Relaxed point defects in TlAlAs2 (I-42d)

Each is one defect in a periodic cell, named by the atoms that it adds and removes. Nearby atoms may have rearranged, and its site needn't be the most stable one. Unless it was free, the lattice is the bulk crystal's, which may come from another functional.

One Al vacancy (Al15As32Tl16, net moment 0.8 μB), relaxed in r2SCAN:
63
Lattice="-11.9229 0 0 0 -11.9229 0 17.8843 17.8843 11.8463" pbc="T T T"
Al -8.997 -8.93 0.016
Al -3.011 -8.947 0.045
Tl -6.049 -5.904 0.044
Al -3.02 -3.006 0.004
Tl -0.044 -0.036 0.01
Tl -5.986 -0.08 0.073
As -7.693 -7.465 1.507
As -1.728 -7.425 1.508
As -4.29 -4.48 1.511
As 1.663 -4.476 1.493
As -7.691 -1.57 1.536
As -1.735 -1.522 1.495
As -4.27 1.463 1.523
As 1.662 1.474 1.471
Al 2.967 0.019 2.943
Tl 0.025 3.029 2.933
Al -2.999 -5.936 3.028
Al 2.96 -5.949 2.974
Tl -0.092 -3.062 2.995
Al -3.008 -0.061 3.017
Tl -5.969 2.98 2.972
Tl -5.9 -2.963 3.073
As 1.438 -1.266 4.419
As -1.455 1.317 4.434
As 4.466 1.259 4.431
As 4.446 -4.673 4.466
As -4.494 4.666 4.472
As 1.472 4.705 4.464
As -1.592 -4.615 4.572
As -4.384 -1.337 4.578
Tl 2.978 -2.94 5.943
Al 5.975 0.001 5.91
Tl 2.998 2.989 5.872
Al -0.075 5.95 5.922
As -0.125 -0.106 5.976
Tl 8.873 2.94 5.991
Al 5.949 5.977 5.955
Tl 9.295 9.254 6.417
As 1.259 1.473 7.332
As 4.671 4.446 7.412
As 10.602 4.449 7.417
As 1.246 7.451 7.384
As 7.234 7.507 7.371
As 4.704 10.41 7.418
As 7.238 1.411 7.46
Tl 9.129 11.575 8.601
Tl 8.819 5.923 8.82
Tl 2.963 11.873 8.835
Al 5.943 2.929 8.894
Al 11.841 2.926 8.89
Tl 2.969 5.921 8.904
Al 5.94 8.87 8.931
Al 12.092 8.613 9.194
As 13.367 4.215 10.348
As 10.337 13.515 10.284
As 7.413 4.228 10.384
As 4.411 7.638 10.402
As 10.329 7.562 10.416
As 7.434 10.202 10.351
As 13.367 10.256 10.416
As 4.412 13.589 10.355
Tl 5.956 11.905 11.813
Al 8.925 14.853 11.827
